Relaxed structures from a DFT study of the reaction Si2H6* + F* → SiH3SiH2* + HF* on Mo(110) precovered with 7.1 F per nm²

They can include metastable forms and reference structures, such as a clean host or a free molecule. Learned potentials proposed many of the starting structures, and made any amorphous part.

A slab (F8Mo64), relaxed in rev-vdW-DF2 with the first 32 atoms held:
72
Lattice="10.9074 0 0 -3.6358 10.2836 0 0 0 22.5" pbc="T T F"
Mo 0 0 6
Mo 2.727 0 6
Mo 5.454 0 6
Mo 8.181 0 6
Mo -0.909 2.571 6
Mo 1.818 2.571 6
Mo 4.545 2.571 6
Mo 7.272 2.571 6
Mo -1.818 5.142 6
Mo 0.909 5.142 6
Mo 3.636 5.142 6
Mo 6.363 5.142 6
Mo -2.727 7.713 6
Mo 0 7.713 6
Mo 2.727 7.713 6
Mo 5.454 7.713 6
Mo 0.909 1.285 8.226
Mo 3.636 1.285 8.226
Mo 6.363 1.285 8.226
Mo 9.089 1.285 8.226
Mo 0 3.856 8.226
Mo 2.727 3.856 8.226
Mo 5.454 3.856 8.226
Mo 8.181 3.856 8.226
Mo -0.909 6.427 8.226
Mo 1.818 6.427 8.226
Mo 4.545 6.427 8.226
Mo 7.272 6.427 8.226
Mo -1.818 8.998 8.226
Mo 0.909 8.998 8.226
Mo 3.636 8.998 8.226
Mo 6.363 8.998 8.226
Mo 7.288 2.555 10.443
Mo 6.396 5.129 10.438
Mo 0.92 5.154 10.407
Mo 2.724 7.711 10.444
Mo -0.897 10.265 10.444
Mo 4.549 10.264 10.429
Mo 10.878 0.002 10.51
Mo 1.806 2.569 10.45
Mo 4.547 2.559 10.46
Mo 9.982 2.57 10.533
Mo -1.811 5.129 10.518
Mo 3.646 5.132 10.457
Mo -0.001 7.714 10.501
Mo 5.469 7.696 10.453
Mo 8.176 7.707 10.522
Mo 1.81 10.28 10.46
Mo 3.641 8.89 12.527
Mo 6.432 1.147 12.585
Mo 1.087 1.237 12.637
Mo 3.589 1.349 12.628
Mo 5.564 3.827 12.602
Mo 0.136 3.875 12.649
Mo 2.723 3.952 12.552
Mo -0.749 6.258 12.617
Mo 1.828 6.447 12.597
Mo 4.602 6.418 12.567
Mo 8.034 3.827 12.74
Mo 7.198 6.441 12.693
Mo 0.957 8.903 12.714
Mo 6.381 9.025 12.684
Mo -1.833 9.141 12.715
Mo 8.897 1.234 12.768
F 4.91 0.516 14.077
F 3.985 3.103 14.056
F 8.551 5.56 14.105
F 7.666 8.064 14.113
F 0.435 2.468 14.212
F 8.743 2.696 14.316
F -0.502 8.663 14.26
F 5.923 10.276 14.321
